Relaxed structures: Co(0001) on HfC(001) (rock salt structure)

The metal film is strained to fit the substrate, and the learned potential PET-MAD placed it. DFT then relaxed the substrate's upper half and the film's two nearest planes, with the rest of the film rigid.

The strained film alone (48 Co atoms), relaxed in r2SCAN+rVV10:
48
Lattice="3.2741 6.5481 0 -6.5481 6.5481 0 0 0 25.9377" pbc="T T F"
Co 0.068 1.713 14.762
Co -3.748 3.893 14.76
Co -1.295 3.891 14.759
Co 1.161 3.895 14.757
Co -5.11 6.078 14.764
Co -2.656 6.077 14.756
Co -0.201 6.077 14.751
Co 2.255 6.074 14.758
Co -4.018 8.257 14.755
Co -1.564 8.254 14.757
Co 0.891 8.257 14.757
Co -2.927 10.439 14.764
Co -1.12 2.479 16.67
Co -2.486 4.66 16.675
Co -0.03 4.663 16.67
Co -6.307 6.842 16.674
Co -3.851 6.847 16.669
Co -1.396 6.843 16.67
Co 1.059 6.847 16.671
Co -5.213 9.024 16.668
Co -2.759 9.03 16.668
Co -0.302 9.027 16.67
Co -4.123 11.21 16.668
Co -1.669 11.214 16.676
Co -0.012 1.669 18.7
Co -3.831 3.852 18.7
Co -1.376 3.852 18.7
Co 1.08 3.852 18.7
Co -5.196 6.034 18.7
Co -2.74 6.034 18.7
Co -0.284 6.034 18.7
Co 2.171 6.034 18.7
Co -4.104 8.217 18.7
Co -1.649 8.217 18.7
Co 0.807 8.217 18.7
Co -3.013 10.4 18.7
Co 0.079 0.214 20.704
Co -1.285 2.397 20.704
Co 1.171 2.397 20.704
Co -2.649 4.579 20.704
Co -0.194 4.579 20.704
Co 2.262 4.579 20.704
Co -4.013 6.762 20.704
Co -1.558 6.762 20.704
Co 0.898 6.762 20.704
Co -2.922 8.945 20.704
Co -0.466 8.945 20.704
Co -1.83 11.127 20.704

The substrate's slab alone (24 C and 24 Hf atoms), relaxed in r2SCAN+rVV10:
48
Lattice="3.2741 6.5481 0 -6.5481 6.5481 0 0 0 25.9377" pbc="T T F"
C -1.637 1.636 5.5
C -4.911 4.911 5.5
C -1.637 4.911 5.5
C 1.637 4.911 5.5
C -4.911 8.185 5.5
C -1.637 8.185 5.5
Hf 0 0 5.581
Hf -3.274 3.274 5.581
Hf 0 3.274 5.581
Hf -3.274 6.548 5.581
Hf 0 6.548 5.581
Hf -3.274 9.822 5.581
C 0 0 7.819
Hf -1.637 1.637 7.819
C -3.274 3.274 7.819
C 0 3.274 7.819
Hf -4.911 4.911 7.819
Hf -1.637 4.911 7.819
Hf 1.637 4.911 7.819
C -3.274 6.548 7.819
C 0 6.548 7.819
Hf -4.911 8.185 7.819
Hf -1.637 8.185 7.819
C -3.274 9.822 7.819
Hf 0 0 10.108
C -1.637 1.637 10.131
Hf -3.274 3.274 10.108
Hf 0 3.274 10.108
C -4.911 4.911 10.131
C -1.637 4.911 10.131
C 1.637 4.911 10.131
Hf -3.274 6.548 10.108
Hf 0 6.548 10.108
C -4.911 8.185 10.131
C -1.637 8.185 10.131
Hf -3.274 9.822 10.108
C 0 0 12.437
Hf -1.637 1.637 12.359
C -3.274 3.274 12.437
C 0 3.274 12.437
Hf -4.911 4.911 12.359
Hf -1.637 4.911 12.359
Hf 1.637 4.911 12.359
C -3.274 6.548 12.437
C 0 6.548 12.437
Hf -4.911 8.185 12.359
Hf -1.637 8.185 12.359
C -3.274 9.822 12.437

The strained film alone (48 Co atoms), relaxed in r2SCAN+rVV10:
48
Lattice="3.2741 6.5481 0 -6.5481 6.5481 0 0 0 25.9377" pbc="T T F"
Co 0.075 1.23 14.793
Co -1.289 3.413 14.793
Co 1.166 3.413 14.793
Co -5.109 5.596 14.793
Co -2.653 5.596 14.793
Co -0.198 5.596 14.793
Co 2.258 5.596 14.793
Co -4.018 7.778 14.793
Co -1.562 7.779 14.793
Co 0.893 7.779 14.793
Co -2.926 9.961 14.793
Co -0.471 9.961 14.793
Co -1.125 1.997 16.707
Co -2.49 4.18 16.707
Co -0.034 4.18 16.707
Co -6.309 6.362 16.707
Co -3.854 6.362 16.707
Co -1.398 6.362 16.707
Co 1.057 6.362 16.707
Co -5.218 8.545 16.707
Co -2.762 8.545 16.707
Co -0.307 8.545 16.707
Co -4.127 10.728 16.707
Co -1.671 10.728 16.707
Co 0.071 1.234 18.731
Co -1.293 3.417 18.731
Co 1.162 3.417 18.731
Co -5.113 5.6 18.731
Co -2.657 5.6 18.731
Co -0.202 5.6 18.731
Co 2.254 5.6 18.731
Co -4.021 7.782 18.731
Co -1.566 7.782 18.731
Co 0.89 7.782 18.731
Co -2.93 9.965 18.731
Co -0.475 9.965 18.731
Co -1.202 1.962 20.734
Co -2.566 4.144 20.734
Co -0.111 4.144 20.734
Co -3.931 6.327 20.734
Co -1.475 6.327 20.734
Co 0.981 6.327 20.734
Co -5.295 8.51 20.734
Co -2.839 8.51 20.734
Co -0.384 8.51 20.734
Co -4.203 10.693 20.734
Co -1.748 10.693 20.734
Co -3.112 12.875 20.734
